Relaxed crystal structures

ZrTi5O12 (Cm), relaxed in r2SCAN:
{"group": "Cm", "cell": {"a": 10.495, "b": 3.824, "c": 11.429, "beta": 111}, "sites": [["Zr", "2a", 0.0062, 0, 0.3301], ["Ti", "2a", -0.0011, 0, 0.9947], ["Ti", "2a", 0.7444, 0, 0.08], ["Ti", "2a", 0.7634, 0, 0.4254], ["Ti", "2a", 0.0012, 0, 0.6714], ["Ti", "2a", 0.7452, 0, 0.7502], ["O", "2a", 0.2019, 0, 0.0648], ["O", "2a", 0.7897, 0, 0.9268], ["O", "2a", 0.9497, 0, 0.1396], ["O", "2a", 0.5427, 0, 0.0097], ["O", "2a", 0.2283, 0, 0.4093], ["O", "2a", 0.7904, 0, 0.2597], ["O", "2a", 0.9604, 0, 0.492], ["O", "2a", 0.5635, 0, 0.3527], ["O", "2a", 0.2029, 0, 0.7343], ["O", "2a", 0.7951, 0, 0.6013], ["O", "2a", 0.953, 0, 0.8176], ["O", "2a", 0.5436, 0, 0.6848]]}

ZrTi11O24 (Cm), relaxed in r2SCAN:
{"group": "Cm", "cell": {"a": 12.281, "b": 11.264, "c": 6.607, "beta": 107.03}, "sites": [["Zr", "2a", 0.0997, 0, 0.7167], ["Ti", "4b", 0.1017, 0.3348, 0.7104], ["Ti", "2a", 0.8968, 0, 0.2857], ["Ti", "4b", 0.9, 0.3329, 0.2899], ["Ti", "2a", 0.1988, 0, 0.2998], ["Ti", "4b", 0.194, 0.3336, 0.2813], ["Ti", "2a", 0.8033, 0, 0.7173], ["Ti", "4b", 0.8092, 0.33, 0.718], ["O", "2a", 0.1316, 0, 0.0288], ["O", "4b", 0.1328, 0.3332, 0.0036], ["O", "2a", 0.8665, 0, 0.9945], ["O", "4b", 0.8685, 0.3327, 0.9965], ["O", "2a", 0.2682, 0, 0.6558], ["O", "4b", 0.2647, 0.335, 0.6512], ["O", "2a", 0.7314, 0, 0.336], ["O", "4b", 0.739, 0.3327, 0.3531], ["O", "2a", 0.0554, 0, 0.3692], ["O", "4b", 0.0583, 0.3319, 0.3704], ["O", "2a", 0.9303, 0, 0.617], ["O", "4b", 0.9436, 0.3305, 0.63], ["O", "2a", 0.3636, 0, 0.296], ["O", "4b", 0.3599, 0.3333, 0.2907], ["O", "2a", 0.6376, 0, 0.7044], ["O", "4b", 0.6449, 0.3268, 0.7117]]}

ZrTi15O32 (I-4m2), relaxed in r2SCAN:
{"group": "I-4m2", "cell": {"a": 7.583, "c": 19.339}, "sites": [["Zr", "2a", 0, 0, 0], ["Ti", "2b", 0, 0, 0.5], ["Ti", "4f", 0, 0.5, 0.0014], ["Ti", "8h", 0.2521, 0.7521, 0.25], ["Ti", "8i", 0.2502, 0, 0.3754], ["Ti", "8i", 0.2525, 0, 0.8708], ["O", "4e", 0, 0, 0.1095], ["O", "4e", 0, 0, 0.3969], ["O", "4f", 0, 0.5, 0.1082], ["O", "4f", 0, 0.5, 0.8981], ["O", "16j", 0.2508, 0.7517, 0.3525], ["O", "8i", 0.2498, 0, 0.4782], ["O", "8i", 0.2509, 0, 0.2714], ["O", "8i", 0.2593, 0, 0.9738], ["O", "8i", 0.2501, 0, 0.77]]}

ZrTi7O16 (C2/m), relaxed in r2SCAN:
{"group": "I2/m", "cell": {"a": 7.606, "b": 7.617, "c": 19.495, "beta": 90.03}, "sites": [["Zr", "4i", 0.875, 0, 0.812], ["Ti", "4i", 0.8719, 0, 0.3167], ["Ti", "4i", 0.3771, 0, 0.3183], ["Ti", "4i", 0.3756, 0, 0.8108], ["Ti", "8j", 0.1277, 0.2504, 0.0586], ["Ti", "8j", 0.6237, 0.2477, 0.0629], ["O", "4i", 0.8739, 0, 0.9218], ["O", "4i", 0.8751, 0, 0.7033], ["O", "4i", 0.8747, 0, 0.4169], ["O", "4i", 0.8653, 0, 0.2141], ["O", "4i", 0.3749, 0, 0.4215], ["O", "4i", 0.3843, 0, 0.2153], ["O", "4i", 0.376, 0, 0.9146], ["O", "4i", 0.3749, 0, 0.7044], ["O", "8j", 0.1259, 0.2571, 0.1602], ["O", "8j", 0.1266, 0.2497, 0.9585], ["O", "8j", 0.6242, 0.2483, 0.1647], ["O", "8j", 0.6233, 0.2486, 0.96]]}

ZrTi3O8 (C2/c), relaxed in r2SCAN:
{"group": "C2/c", "cell": {"a": 10.839, "b": 10.858, "c": 5.631, "beta": 118.6}, "sites": [["Zr", "4e", 0, 0.6856, 0.25], ["Ti", "4e", 0, 0.1821, 0.25], ["Ti", "8f", 0.2474, 0.9365, 0.2278], ["O", "8f", 0.1084, 0.6861, 0.6826], ["O", "8f", 0.1022, 0.1834, 0.6464], ["O", "8f", 0.3435, 0.9421, 0.6345], ["O", "8f", 0.1436, 0.9374, 0.8196]]}

ZrTi3O8 (P2/c), relaxed in r2SCAN:
{"group": "P2/c", "cell": {"a": 9.403, "b": 5.394, "c": 4.974, "beta": 86.49}, "sites": [["Zr", "2e", 0, 0.2326, 0.25], ["Ti", "2f", 0.5, 0.1743, 0.25], ["Ti", "4g", 0.2562, 0.6839, 0.2851], ["O", "4g", 0.1329, 0.4267, 0.5084], ["O", "4g", 0.1221, 0.091, 0.9193], ["O", "4g", 0.3897, 0.1202, 0.5907], ["O", "4g", 0.3636, 0.376, 0.105]]}

ZrTi3O8 (Pca21), relaxed in r2SCAN:
{"group": "Pca2_1", "cell": {"a": 5.465, "b": 18.686, "c": 4.972}, "sites": [["Zr", "4a", 0.9746, 0.0703, 0.25], ["Ti", "4a", 0.4301, 0.1967, 0.3097], ["Ti", "4a", 0.9224, 0.3185, 0.3049], ["Ti", "4a", 0.4226, 0.4394, 0.3042], ["O", "4a", 0.8387, 0.0091, 0.5629], ["O", "4a", 0.1815, 0.1332, 0.5237], ["O", "4a", 0.8437, 0.1315, 0.9302], ["O", "4a", 0.1241, 0.2501, 0.1453], ["O", "4a", 0.8709, 0.2632, 0.6324], ["O", "4a", 0.8703, 0.3735, 0.973], ["O", "4a", 0.1313, 0.384, 0.4741], ["O", "4a", 0.1304, 0.4947, 0.1348]]}
